Relaxed crystal structures

Ba3Pt2O7 (Cc), relaxed in r2SCAN:
{"group": "Cc", "cell": {"a": 10.17, "b": 17.544, "c": 8.728, "beta": 90.67}, "sites": [["Ba", "4a", 0, 0.0033, 0], ["Ba", "4a", 0.0047, 0.3288, 1.0036], ["Ba", "4a", 0.1387, 0.4879, 0.7286], ["Ba", "4a", 0.1542, 0.1512, 0.2355], ["Ba", "4a", 0.162, 0.1674, 0.7481], ["Ba", "4a", 0.494, 0.1696, 0.9919], ["Pt", "4a", 0.2704, 0.333, 0.2457], ["Pt", "4a", 0.3359, 0.0137, 0.8549], ["Pt", "4a", 0.3331, 0.3326, 0.5843], ["Pt", "4a", 0.3371, 0.3365, 0.9067], ["O", "4a", 0.001, 0.1682, 0.9744], ["O", "4a", 0.0075, 0.4813, 0.4702], ["O", "4a", 0.0089, 0.1567, 0.5145], ["O", "4a", 0.1541, 0.0064, 0.7557], ["O", "4a", 0.1751, 0.3299, 0.7462], ["O", "4a", 0.2623, 0.0903, 0.9848], ["O", "4a", 0.2635, 0.4039, 0.4236], ["O", "4a", 0.2623, 0.4068, 0.0659], ["O", "4a", 0.2664, 0.2586, 0.4255], ["O", "4a", 0.2737, 0.2625, 0.0656], ["O", "4a", 0.3849, 0.0876, 0.3037], ["O", "4a", 0.3948, 0.4109, 0.7429], ["O", "4a", 0.3984, 0.0937, 0.7262], ["O", "4a", 0.4073, 0.2626, 0.7486]]}

Ba3Te2O7 (C2/c), relaxed in r2SCAN:
{"group": "C2/c", "cell": {"a": 20.781, "b": 6.873, "c": 6.06, "beta": 91.86}, "sites": [["Ba", "4e", 0, 0.7364, 0.25], ["Ba", "8f", 0.186, 0.78, 0.2439], ["Te", "8f", 0.1001, 0.2575, 0.2426], ["O", "4e", 0, 0.3564, 0.25], ["O", "8f", 0.1952, 0.1715, 0.2514], ["O", "8f", 0.0828, 0.0791, 0.4719], ["O", "8f", 0.122, 0.4701, 0.4269]]}

Ba3Te2O7 (C2/c), relaxed in PBE0:
{"group": "C2/c", "cell": {"a": 20.739, "b": 6.904, "c": 6.072, "beta": 92}, "sites": [["Ba", "4e", 0, 0.7288, 0.25], ["Ba", "8f", 0.1866, 0.7814, 0.2418], ["Te", "8f", 0.1003, 0.2589, 0.2448], ["O", "4e", 0, 0.3557, 0.25], ["O", "8f", 0.1945, 0.1715, 0.256], ["O", "8f", 0.0835, 0.092, 0.4813], ["O", "8f", 0.1225, 0.4773, 0.4144]]}

Ba3Te2O7 (P2/c), relaxed in r2SCAN:
{"group": "P2/c", "cell": {"a": 4.559, "b": 5.967, "c": 18.117, "beta": 87.97}, "sites": [["Ba", "2f", 0.5, 0.1224, 0.25], ["Ba", "4g", -0.0118, 0.7316, 0.3793], ["Te", "4g", 0.5043, 0.2592, 0.4442], ["O", "2e", 0, 0.9075, 0.25], ["O", "4g", 0.4779, -0.0172, 0.3954], ["O", "4g", 0.481, 0.45, 0.3619], ["O", "4g", 0.9117, 0.2669, 0.4528]]}

Ba3Te2O7 (P-1), relaxed in r2SCAN:
{"group": "P-1", "cell": {"a": 7.522, "b": 7.545, "c": 9.683, "alpha": 76.2, "beta": 102.6, "gamma": 105.64}, "sites": [["Ba", "2i", 0.2071, 0.2032, 0.0036], ["Ba", "2i", 0.8292, 0.1551, 0.2555], ["Ba", "2i", 0.2763, 0.7033, 0.2476], ["Te", "2i", 0.3697, 0.168, 0.3914], ["Te", "2i", 0.8318, 0.6452, 0.375], ["O", "2i", 0.8597, 0.141, 0.0074], ["O", "2i", 0.2259, 0.3234, 0.2617], ["O", "2i", 0.6463, 0.7542, 0.2495], ["O", "2i", 0.4438, 0.0778, 0.2538], ["O", "2i", 0.8916, 0.5302, 0.2451], ["O", "2i", 0.5943, 0.3329, 0.4449], ["O", "2i", 0.0261, 0.865, 0.3504]]}

Ba3Si2O7 (P63/mmc), relaxed in r2SCAN:
{"group": "P6_3/mmc", "cell": {"a": 5.699, "c": 14.158}, "sites": [["Ba", "2c", "1/3", "2/3", 0.25], ["Ba", "4f", "1/3", "2/3", 0.5454], ["Si", "4e", 0, 0, 0.1322], ["O", "2b", 0, 0, 0.25], ["O", "12k", 0.1579, 0.3158, 0.1012]]}

Ba3Te2O7 (C2/c), relaxed in r2SCAN:
{"group": "C2/c", "cell": {"a": 12.05, "b": 9.047, "c": 19.438, "beta": 106.22}, "sites": [["Ba", "8f", 0.0022, 0.2057, 0.0029], ["Ba", "8f", 0.3365, 0.4953, 0.1273], ["Ba", "8f", 0.7856, 0.4929, 0.1219], ["Te", "8f", 0.1054, 0.2723, 0.1961], ["Te", "8f", 0.0907, 0.7442, 0.1852], ["O", "8f", 0.3595, 0.5017, 0.0042], ["O", "8f", 0.9547, 0.2794, 0.1345], ["O", "8f", 0.9464, 0.6986, 0.1225], ["O", "8f", 0.1831, 0.2642, 0.125], ["O", "8f", 0.1803, 0.7135, 0.1216], ["O", "8f", 0.1377, 0.4684, 0.2241], ["O", "8f", 0.575, 0.4511, 0.17]]}
